Relaxed structures from a DFT study of these cases:
- a Ga dangling bond (backed by two As and one O) with added H near the interface of Al2O3 on Ga-terminated GaAs(001)
- a Ga dangling bond (backed by two As and one O) near the interface of Al2O3 on Ga-terminated GaAs(001)

They can include metastable forms and reference structures, such as a clean host or a free molecule. Learned potentials proposed many of the starting structures, and made any amorphous part.

A periodic cell (Al56As48Ga56H3O95, net moment 1 μB), relaxed in r2SCAN:
258
Lattice="11.3358 0 0 0 11.3358 0 -0.0466 0.1965 31.2178" pbc="T T T"
Ga 8.659 8.698 0.161
Ga 2.566 8.818 0.234
Ga 8.153 2.741 0.26
O 1.721 4.079 0.256
Ga 5.783 5.501 0.323
Ga 0.127 11.256 0.314
Ga 5.257 0.465 0.496
Ga 2.853 2.899 0.992
As 9.809 4.286 1.37
As 1.256 7.145 1.467
As 7.055 7.265 1.479
As 4.084 10.053 1.709
As 9.89 10.059 1.737
As 1.327 1.328 1.923
As 6.955 1.458 1.874
As 4.36 4.44 1.956
Ga 8.449 5.726 2.897
Ga 11.209 2.966 2.989
Ga 2.684 5.839 3.039
Ga 11.295 8.53 3.041
Ga 5.596 8.601 2.992
Ga 8.446 0.048 3.191
Ga 5.69 2.959 3.331
Ga 2.765 11.339 3.311
As 9.853 7.101 4.416
As 9.836 1.565 4.509
As 1.321 4.342 4.452
As 4.158 7.221 4.458
As 6.983 9.963 4.51
As 4.193 1.501 4.618
As 7.125 4.433 4.56
As 1.303 9.907 4.599
Ga 8.398 8.48 5.835
Ga 11.228 0.088 5.929
Ga 2.723 2.934 5.946
Ga 11.267 5.746 5.907
Ga 5.57 5.784 5.894
Ga 5.622 0.074 5.989
Ga 8.474 2.968 5.967
Ga 2.794 8.575 5.975
As 4.18 4.352 7.328
As 6.986 7.147 7.344
As 1.327 1.488 7.367
As 7.03 1.551 7.354
As 9.884 4.353 7.383
As 1.377 7.139 7.35
As 4.191 10.005 7.387
As 9.696 9.83 7.477
H 8.785 8.923 8.454
Ga 2.776 0.095 8.791
Ga 8.424 0.167 8.796
Ga 5.592 2.95 8.77
Ga 11.279 2.925 8.791
Ga 2.8 5.758 8.774
Ga 8.434 5.755 8.777
Ga 0.023 8.557 8.816
Ga 5.621 8.6 8.791
As 4.199 1.51 10.19
As 9.87 1.509 10.227
As 1.376 4.34 10.162
As 7.019 4.34 10.215
As 4.187 7.198 10.209
As 9.86 7.17 10.193
As 1.386 10.014 10.246
As 7.037 10.041 10.186
Ga 5.626 0.088 11.607
Ga 2.755 2.918 11.575
Ga 8.404 2.878 11.642
Ga 5.612 5.794 11.62
Ga 11.297 5.754 11.564
Ga 8.444 8.613 11.601
Ga 11.288 0.096 11.661
Ga 2.789 8.591 11.695
As 9.898 4.313 12.939
As 4.15 4.349 12.954
As 6.992 7.262 13.04
As 1.38 1.538 13.056
As 6.99 1.461 13.106
As 1.33 7.126 13.055
As 4.257 10.04 13.06
As 9.876 9.978 13.055
Ga 8.489 5.769 14.243
Ga 2.882 0.168 14.442
Ga 5.489 2.952 14.404
Ga 11.277 2.981 14.448
Ga 2.778 5.702 14.449
Ga 11.31 8.59 14.5
Ga 8.431 11.318 14.5
Ga 5.553 8.61 14.603
As 6.993 4.449 15.573
As 9.868 1.492 15.805
As 9.835 7.048 15.823
As 1.58 9.974 15.78
As 4.005 7.188 15.897
As 4.119 1.652 15.991
As 1.359 4.316 15.959
As 7.088 9.957 16.094
Ga 8.219 2.9 16.886
Ga 0.219 0.194 16.975
Ga 5.622 5.816 17.044
Ga 5.81 0.401 17.223
Ga 0.161 5.981 17.32
Ga 8.21 8.021 17.346
Ga 2.378 2.723 17.604
Ga 2.648 8.58 17.678
O 6.989 1.787 17.882
O 0.904 7.683 17.901
H 5.034 4.746 18.035
O 6.668 7.156 17.952
O 1.286 1.24 18.189
O 11.162 10.411 18.428
O 8.701 3.703 18.451
O 4.315 8.399 18.642
O 4.783 11.234 18.689
Al 11.106 8.704 18.811
O 11.251 5.09 18.924
O 9.43 8.005 18.863
O 2.823 3.889 19
O 2.314 9.983 19.217
Al 7.541 2.438 19.497
Al 5.819 7.623 19.538
Al 1.116 11.294 19.556
Al 10.026 3.879 19.674
Al 4.016 9.754 19.786
Al 5.207 0.792 20.108
O 6.387 3.782 20.08
Al 4.385 4.05 20.079
Al 1.383 4.755 20.121
O 4.92 6.063 20.216
O 6.919 0.759 20.315
O 9.131 2.311 20.306
O 0.338 3.172 20.344
O 1.881 6.604 20.279
O 7.341 6.914 20.402
O 6.074 9.31 20.433
Al 8.881 7.69 20.582
O -0.017 8.602 20.589
O 4.351 2.235 20.694
Al 7.233 5.202 20.806
O 10.897 11.287 20.773
O 9.046 4.916 20.859
O 1.857 0.887 21.001
Al 3.466 6.699 21.037
O 8.738 9.37 21.114
O 3.83 8.451 21.162
Al 7.332 10.504 21.2
O 4.28 11.019 21.185
O 3.082 4.659 21.271
Al 9.738 1.132 21.353
Al 0.577 7.077 21.409
Al 10.405 9.806 21.591
Al 0.899 2.213 21.665
O 0.314 5.294 21.655
Al 3.387 1.19 21.826
O 9.89 7.137 22.05
O 8.567 0.248 22.226
Al 5.018 9.282 22.245
Al 9.995 5.262 22.393
O 6.758 5.21 22.524
O 10.77 1.85 22.62
O 2.167 2.743 22.816
O 6.469 10.333 22.84
O 3.543 6.555 22.911
Al 2.976 4.487 23.029
O 1.052 7.685 23.02
O 6.035 7.876 23.03
O 6.674 2.112 23.259
O 9.023 3.856 23.313
Al 5.388 6.189 23.321
O 10.75 9.693 23.325
O 3.986 0.852 23.464
Al 7.232 3.798 23.505
O 4.626 4.372 23.616
O 3.724 9.408 23.606
Al 7.657 0.349 23.754
Al 10.648 7.621 23.827
Al 2.648 7.92 23.796
Al 9.842 2.458 24.004
O 10.636 5.825 24.028
Al 7.135 8.861 24.084
O 1.489 0.692 24.281
Al 5.336 1.623 24.275
Al 0.377 10.673 24.474
Al 3.077 10.896 24.463
Al 1.539 2.574 24.613
O 2.026 4.444 24.558
O 8.243 10.191 24.566
O 8.769 7.809 24.679
O 8.759 1.396 24.84
O 11.158 3.084 24.963
O 1.757 9.691 25.02
O 5.294 6.286 25.076
O 6.418 0.499 25.21
O 6.814 4.213 25.154
Al 5.002 4.455 25.405
Al 10.868 4.804 25.401
O 4.68 2.649 25.521
O 2.323 7.184 25.472
Al 9.476 9.385 25.505
O 11.014 8.17 25.573
O 6.109 8.957 25.62
O 10.603 10.781 25.825
O 3.981 11.394 25.946
Al 2.242 5.462 26.018
Al 1.329 8.463 26.234
O 9.387 5.128 26.331
Al 5.849 7.335 26.34
Al 7.789 1.152 26.419
O 2.028 2.307 26.376
Al 5.645 10.524 26.374
Al 8.958 7.097 26.5
Al 3.703 1.731 26.608
O 3.751 4.864 26.648
Al 7.6 4.569 26.71
O 0.623 5.234 26.74
O 7.335 6.504 26.816
O 7.921 2.783 27.041
O 8.867 8.91 27.096
O 4.607 7.231 27.584
Al 10.537 11.09 27.554
O 6.678 11.493 27.614
O 9.073 0.686 27.803
Al 0.861 2.3 27.773
O 6.048 4.526 27.797
O 2.084 9.013 27.758
O 4.827 9.835 27.852
O 0.7 0.555 28.019
O 10.672 3.161 27.991
O 9.943 6.916 27.994
Al 10.4 5.174 28.099
O 4.349 1.679 28.225
Al 4.507 5.535 28.262
Al 9.012 2.653 28.431
Al 3.742 8.534 28.393
O 11.004 9.699 28.507
O 8.628 4.514 28.752
Al 9.651 8.548 28.763
Al 4.826 11.311 28.776
Al 1.42 10.351 28.917
O 1.857 2.836 29.123
O 3.039 5.374 29.129
Al 7.687 11.454 29.219
Al 6.95 4.861 29.289
O 3.018 11.289 29.294
Al 3.132 1.717 29.539
O 0.101 5.347 29.58
O 5.686 6.04 29.728
O 8.42 9.841 29.711
Al 1.712 4.573 29.799
O 8.278 1.845 29.877
O 3.513 8.477 30.072
O 6.004 11.445 30.09
H 10.773 0.963 30.398
O 9.778 7.726 30.467
O 1.166 10.139 30.702
O 6.89 4.218 30.921
O 3.933 1.968 31.063
Ga 10.849 6.259 31.135

A periodic cell (Al56As48Ga56H3O95, charge -1), relaxed in r2SCAN:
258
Lattice="11.3358 0 0 0 11.3358 0 -0.0466 0.1965 31.2178" pbc="T T T"
O 1.739 4.082 0.25
Ga 8.664 8.688 0.167
Ga 2.572 8.813 0.242
Ga 8.163 2.737 0.272
Ga 5.793 5.494 0.33
Ga 0.128 11.246 0.317
Ga 5.267 0.461 0.503
Ga 2.862 2.898 0.994
As 9.815 4.282 1.388
As 1.26 7.143 1.477
As 7.061 7.255 1.485
As 4.099 10.045 1.711
As 9.893 10.05 1.74
As 1.333 1.324 1.913
As 6.965 1.449 1.881
As 4.37 4.436 1.96
Ga 8.454 5.728 2.926
Ga 11.218 2.951 3.005
Ga 2.694 5.836 3.049
Ga 5.606 8.589 3.012
Ga 11.292 8.523 3.059
Ga 8.448 0.03 3.208
Ga 5.7 2.957 3.338
Ga 2.778 11.338 3.304
As 1.332 4.335 4.45
As 9.845 7.111 4.443
As 9.844 1.548 4.516
As 4.158 7.217 4.472
As 6.997 9.94 4.529
As 4.198 1.501 4.611
As 7.134 4.418 4.576
As 1.317 9.912 4.588
Ga 11.253 0.081 5.93
Ga 11.263 5.729 5.902
Ga 5.589 5.789 5.906
Ga 8.432 8.511 5.92
Ga 5.616 0.059 5.977
Ga 2.737 2.936 5.954
Ga 8.482 2.944 5.994
Ga 2.784 8.575 5.994
As 4.189 4.351 7.338
As 1.334 7.143 7.343
As 9.842 9.974 7.326
As 1.335 1.486 7.361
As 7.04 1.494 7.35
As 9.889 4.35 7.385
As 6.999 7.151 7.363
As 4.196 10.002 7.385
Ga 2.765 0.072 8.794
Ga 8.448 0.062 8.766
Ga 5.584 2.881 8.762
Ga 11.264 2.902 8.792
Ga 2.744 5.741 8.766
Ga 8.404 5.727 8.816
Ga 5.6 8.562 8.823
Ga 11.271 8.579 8.781
As 4.171 1.493 10.202
As 9.864 1.454 10.208
As 7.046 4.21 10.184
As 1.367 4.305 10.171
As 4.068 7.221 10.178
As 9.844 7.171 10.189
As 1.343 10 10.228
As 7.037 10.012 10.185
H 6.94 7.066 10.252
Ga 5.979 6.15 11.242
Ga 11.301 5.758 11.546
Ga 5.633 0.082 11.594
Ga 8.412 2.808 11.64
Ga 2.813 2.972 11.633
Ga 8.428 8.592 11.629
Ga 11.302 0.101 11.66
Ga 2.731 8.589 11.697
As 4.285 4.476 12.826
As 9.885 4.304 12.917
As 1.395 1.55 13.046
As 4.25 10.021 13.048
As 6.976 1.445 13.123
As 1.321 7.104 13.073
As 7.016 7.295 13.144
As 9.89 9.984 13.054
Ga 5.436 2.993 14.338
Ga 8.487 5.743 14.265
Ga 2.885 0.167 14.429
Ga 11.278 2.982 14.433
Ga 2.828 5.637 14.383
Ga 11.306 8.585 14.498
Ga 8.433 11.306 14.497
Ga 5.531 8.611 14.638
As 6.979 4.418 15.575
As 9.87 1.488 15.801
As 9.842 7.034 15.832
As 1.588 9.967 15.777
As 1.371 4.313 15.944
As 3.989 7.146 15.895
As 4.123 1.66 15.976
As 7.086 9.959 16.105
Ga 8.215 2.885 16.885
Ga 0.224 0.19 16.968
Ga 5.629 5.8 17.046
Ga 5.805 0.406 17.213
Ga 0.175 5.97 17.311
Ga 8.215 8.017 17.34
Ga 2.38 2.719 17.584
Ga 2.668 8.542 17.638
O 6.983 1.783 17.9
O 0.92 7.67 17.908
O 6.675 7.147 17.956
H 5.048 4.745 18.073
O 1.284 1.24 18.191
O 11.162 10.409 18.429
O 8.706 3.689 18.457
O 4.32 8.393 18.649
O 4.785 11.221 18.687
Al 11.124 8.7 18.805
O 11.26 5.083 18.925
O 9.443 8.005 18.865
O 2.82 3.879 19.001
O 2.306 9.983 19.227
Al 7.55 2.439 19.5
Al 5.831 7.623 19.533
Al 1.119 11.296 19.548
Al 10.033 3.877 19.673
Al 3.997 9.75 19.778
Al 5.221 0.778 20.097
O 6.396 3.78 20.093
Al 4.393 4.041 20.063
Al 1.392 4.746 20.11
O 4.941 6.07 20.227
O 6.93 0.748 20.324
O 9.134 2.313 20.323
O 1.894 6.593 20.28
O 0.341 3.167 20.352
O 7.356 6.916 20.406
O 6.085 9.301 20.452
Al 8.897 7.69 20.577
O -0.006 8.596 20.59
O 4.363 2.223 20.682
Al 7.238 5.206 20.807
O 10.905 11.286 20.777
O 9.055 4.917 20.862
O 1.865 0.885 21.006
Al 3.479 6.696 21.033
O 8.751 9.368 21.121
O 3.825 8.45 21.167
Al 7.344 10.499 21.204
O 4.292 11.01 21.185
O 3.104 4.653 21.269
Al 9.746 1.129 21.358
Al 0.591 7.072 21.406
Al 10.421 9.802 21.587
Al 0.908 2.21 21.67
O 0.326 5.291 21.658
Al 3.402 1.179 21.814
O 9.9 7.136 22.054
O 8.577 0.246 22.235
Al 5.027 9.284 22.231
Al 10.006 5.262 22.39
O 6.771 5.213 22.529
O 10.78 1.843 22.628
O 2.17 2.749 22.821
O 6.479 10.332 22.847
O 3.553 6.55 22.912
Al 2.987 4.486 23.025
O 1.063 7.684 23.019
O 6.04 7.876 23.032
O 6.683 2.113 23.262
O 9.033 3.855 23.317
Al 5.398 6.189 23.319
O 10.761 9.692 23.325
O 3.993 0.855 23.46
Al 7.242 3.799 23.506
O 4.636 4.368 23.618
O 3.734 9.409 23.606
Al 7.665 0.349 23.757
Al 10.658 7.62 23.823
Al 2.661 7.919 23.789
Al 9.851 2.456 24.006
O 10.645 5.825 24.03
Al 7.138 8.866 24.083
O 1.498 0.694 24.283
Al 5.343 1.625 24.273
Al 0.385 10.675 24.473
Al 3.085 10.897 24.46
Al 1.548 2.578 24.612
O 2.036 4.447 24.56
O 8.25 10.192 24.574
O 8.776 7.809 24.682
O 8.768 1.395 24.844
O 11.167 3.085 24.967
O 1.765 9.695 25.02
O 5.304 6.285 25.076
O 6.424 0.5 25.212
O 6.824 4.211 25.156
Al 5.012 4.455 25.404
Al 10.877 4.805 25.402
O 4.688 2.647 25.523
O 2.335 7.186 25.47
Al 9.484 9.382 25.505
O 11.024 8.17 25.571
O 6.115 8.958 25.622
O 10.612 10.778 25.826
O 3.988 11.394 25.944
Al 2.252 5.464 26.019
Al 1.339 8.464 26.23
O 9.395 5.127 26.332
Al 5.857 7.335 26.339
Al 7.798 1.148 26.421
O 2.036 2.308 26.376
Al 5.651 10.525 26.375
Al 8.966 7.097 26.5
Al 3.71 1.73 26.609
O 3.762 4.865 26.646
Al 7.609 4.567 26.714
O 0.632 5.235 26.741
O 7.342 6.503 26.817
O 7.927 2.779 27.043
O 8.876 8.909 27.098
O 4.617 7.232 27.584
Al 10.545 11.087 27.555
O 6.688 11.489 27.613
O 9.083 0.685 27.803
Al 0.868 2.298 27.773
O 6.054 4.523 27.796
O 2.091 9.013 27.755
O 4.831 9.836 27.852
O 0.708 0.553 28.017
O 10.679 3.159 27.991
O 9.95 6.915 27.993
Al 10.405 5.173 28.102
O 4.355 1.676 28.225
Al 4.513 5.536 28.262
Al 9.018 2.648 28.433
Al 3.748 8.533 28.393
O 11.011 9.695 28.508
O 8.631 4.512 28.747
Al 9.658 8.545 28.768
Al 4.829 11.309 28.781
Al 1.426 10.347 28.921
O 1.866 2.837 29.12
O 3.033 5.385 29.111
Al 7.694 11.45 29.224
Al 6.953 4.853 29.291
O 3.022 11.289 29.294
Al 3.139 1.717 29.542
O 0.102 5.342 29.583
O 5.686 6.028 29.73
O 8.426 9.835 29.711
Al 1.717 4.575 29.795
O 8.286 1.842 29.878
O 3.514 8.478 30.07
O 6.011 11.442 30.089
H 10.778 0.943 30.39
O 9.783 7.717 30.468
O 1.173 10.133 30.703
O 6.901 4.211 30.921
O 3.945 1.966 31.062
Ga 10.859 6.251 31.148

A periodic cell (Al56As48Ga56H3O95, net moment 1 μB), relaxed in r2SCAN:
258
Lattice="11.3358 0 0 0 11.3358 0 -0.0466 0.1965 31.2178" pbc="T T T"
Ga 8.665 8.69 0.165
Ga 2.574 8.813 0.239
Ga 8.162 2.736 0.268
O 1.73 4.079 0.259
Ga 5.793 5.496 0.327
Ga 0.13 11.247 0.316
Ga 5.267 0.462 0.499
Ga 2.861 2.897 0.992
As 9.815 4.283 1.386
As 1.26 7.144 1.477
As 7.062 7.256 1.488
As 4.101 10.045 1.71
As 9.894 10.05 1.741
As 1.335 1.323 1.917
As 6.965 1.45 1.882
As 4.37 4.435 1.958
Ga 8.457 5.73 2.918
Ga 11.218 2.954 2.994
Ga 2.694 5.834 3.04
Ga 5.607 8.592 3.007
Ga 11.293 8.524 3.055
Ga 8.448 0.03 3.202
Ga 5.7 2.958 3.334
Ga 2.781 11.336 3.3
As 1.329 4.338 4.448
As 9.845 7.114 4.446
As 9.846 1.548 4.51
As 4.161 7.215 4.469
As 6.998 9.941 4.533
As 4.201 1.499 4.613
As 7.135 4.421 4.573
As 1.319 9.912 4.587
Ga 11.256 0.084 5.918
Ga 2.734 2.935 5.939
Ga 11.268 5.737 5.898
Ga 5.592 5.79 5.898
Ga 8.437 8.517 5.918
Ga 5.62 0.061 5.978
Ga 8.478 2.94 5.977
Ga 2.782 8.567 5.982
As 4.184 4.356 7.324
As 9.846 9.981 7.322
As 1.338 1.486 7.355
As 7.045 1.501 7.358
As 9.893 4.337 7.374
As 1.339 7.147 7.352
As 7.003 7.151 7.371
As 4.19 9.996 7.383
Ga 5.572 2.896 8.741
Ga 2.761 0.07 8.784
Ga 8.453 0.061 8.76
Ga 11.268 2.897 8.784
Ga 2.763 5.748 8.759
Ga 8.432 5.721 8.781
Ga 5.596 8.577 8.802
Ga 11.269 8.588 8.773
As 4.187 1.485 10.186
As 9.86 1.461 10.203
As 7.037 4.246 10.187
As 1.363 4.321 10.154
As 4.116 7.208 10.197
As 9.836 7.172 10.181
As 1.345 10 10.225
As 7.041 10.001 10.179
H 6.843 6.637 10.415
Ga 11.297 5.76 11.544
Ga 5.679 5.886 11.55
Ga 5.637 0.073 11.593
Ga 8.424 2.822 11.646
Ga 2.772 2.927 11.572
Ga 8.434 8.596 11.626
Ga 11.295 0.099 11.656
Ga 2.747 8.599 11.689
As 9.895 4.309 12.92
As 4.197 4.378 12.908
As 1.391 1.545 13.048
As 4.253 10.028 13.047
As 6.991 1.439 13.109
As 1.321 7.119 13.055
As 6.997 7.281 13.11
As 9.885 9.978 13.055
Ga 8.497 5.752 14.255
Ga 2.889 0.167 14.432
Ga 5.493 2.957 14.383
Ga 11.284 2.987 14.438
Ga 2.8 5.698 14.423
Ga 11.31 8.588 14.504
Ga 8.439 11.307 14.506
Ga 5.538 8.623 14.634
As 6.995 4.437 15.576
As 9.877 1.493 15.799
As 9.841 7.041 15.828
As 1.589 9.972 15.777
As 1.374 4.319 15.946
As 3.998 7.179 15.906
As 4.126 1.655 15.979
As 7.091 9.961 16.107
Ga 8.228 2.894 16.888
Ga 0.229 0.194 16.971
Ga 5.624 5.809 17.046
Ga 5.815 0.409 17.224
Ga 0.176 5.981 17.319
Ga 8.212 8.014 17.349
Ga 2.385 2.725 17.598
Ga 2.651 8.581 17.682
O 6.995 1.789 17.887
O 0.909 7.684 17.904
H 5.042 4.739 18.042
O 6.671 7.149 17.953
O 1.294 1.241 18.186
O 11.169 10.412 18.426
O 8.711 3.702 18.451
O 4.322 8.401 18.641
O 4.787 11.24 18.689
Al 11.109 8.706 18.812
O 11.263 5.086 18.92
O 9.434 8.005 18.864
O 2.83 3.888 18.998
O 2.32 9.985 19.218
Al 7.549 2.439 19.5
Al 5.824 7.622 19.538
Al 1.122 11.296 19.555
Al 10.035 3.879 19.674
Al 4.023 9.756 19.786
Al 5.214 0.794 20.109
O 6.395 3.783 20.083
Al 4.391 4.051 20.078
Al 1.391 4.754 20.121
O 4.924 6.063 20.216
O 6.926 0.76 20.317
O 9.137 2.313 20.31
O 0.345 3.171 20.346
O 1.888 6.604 20.279
O 7.346 6.914 20.404
O 6.08 9.311 20.434
Al 8.887 7.69 20.584
O -0.012 8.602 20.59
O 4.358 2.237 20.695
Al 7.241 5.202 20.808
O 10.903 11.287 20.773
O 9.055 4.917 20.859
O 1.864 0.887 21.002
Al 3.472 6.7 21.038
O 8.744 9.37 21.116
O 3.837 8.451 21.161
Al 7.338 10.505 21.201
O 4.288 11.019 21.186
O 3.087 4.658 21.271
Al 9.744 1.132 21.355
Al 0.583 7.077 21.41
Al 10.412 9.807 21.592
Al 0.905 2.212 21.667
O 0.32 5.294 21.654
Al 3.394 1.19 21.827
O 9.895 7.137 22.053
O 8.574 0.247 22.228
Al 5.025 9.282 22.246
Al 10.002 5.262 22.394
O 6.766 5.21 22.526
O 10.777 1.849 22.622
O 2.174 2.741 22.817
O 6.476 10.333 22.842
O 3.55 6.554 22.912
Al 2.984 4.485 23.029
O 1.058 7.685 23.02
O 6.041 7.875 23.031
O 6.681 2.111 23.261
O 9.029 3.854 23.313
Al 5.396 6.188 23.323
O 10.758 9.693 23.326
O 3.992 0.851 23.465
Al 7.238 3.796 23.507
O 4.634 4.371 23.616
O 3.73 9.407 23.607
Al 7.664 0.348 23.756
Al 10.654 7.62 23.829
Al 2.654 7.919 23.797
Al 9.849 2.457 24.005
O 10.643 5.824 24.029
Al 7.142 8.86 24.086
O 1.496 0.691 24.283
Al 5.343 1.621 24.277
Al 0.383 10.672 24.476
Al 3.084 10.894 24.465
Al 1.546 2.573 24.615
O 2.034 4.442 24.559
O 8.25 10.19 24.569
O 8.776 7.808 24.682
O 8.767 1.394 24.843
O 11.165 3.084 24.964
O 1.764 9.691 25.022
O 5.301 6.284 25.078
O 6.425 0.497 25.213
O 6.82 4.211 25.155
Al 5.008 4.454 25.405
Al 10.875 4.803 25.403
O 4.685 2.647 25.522
O 2.33 7.183 25.473
Al 9.482 9.383 25.508
O 11.021 8.169 25.574
O 6.115 8.955 25.622
O 10.61 10.778 25.829
O 3.989 11.392 25.947
Al 2.249 5.46 26.019
Al 1.336 8.461 26.236
O 9.394 5.126 26.333
Al 5.855 7.333 26.342
Al 7.796 1.149 26.422
O 2.035 2.306 26.378
Al 5.651 10.522 26.376
Al 8.964 7.094 26.503
Al 3.71 1.73 26.61
O 3.759 4.862 26.649
Al 7.606 4.566 26.712
O 0.631 5.232 26.742
O 7.341 6.502 26.818
O 7.928 2.78 27.044
O 8.874 8.907 27.099
O 4.615 7.228 27.587
Al 10.544 11.087 27.558
O 6.684 11.49 27.616
O 9.08 0.683 27.806
Al 0.869 2.297 27.776
O 6.055 4.522 27.8
O 2.091 9.011 27.759
O 4.834 9.832 27.854
O 0.708 0.552 28.022
O 10.68 3.158 27.993
O 9.95 6.913 27.996
Al 10.406 5.171 28.102
O 4.356 1.677 28.226
Al 4.515 5.532 28.265
Al 9.019 2.65 28.434
Al 3.749 8.531 28.396
O 11.011 9.695 28.511
O 8.636 4.511 28.755
Al 9.658 8.543 28.767
Al 4.835 11.309 28.778
Al 1.428 10.348 28.92
O 1.864 2.833 29.127
O 3.046 5.371 29.13
Al 7.696 11.45 29.222
Al 6.958 4.855 29.292
O 3.026 11.286 29.297
Al 3.14 1.714 29.542
O 0.106 5.342 29.585
O 5.694 6.035 29.732
O 8.427 9.835 29.715
Al 1.719 4.57 29.801
O 8.288 1.842 29.882
O 3.518 8.472 30.075
O 6.013 11.444 30.092
H 10.776 0.949 30.397
O 9.785 7.718 30.472
O 1.175 10.134 30.706
O 6.9 4.213 30.925
O 3.943 1.964 31.066
Ga 10.859 6.252 31.142
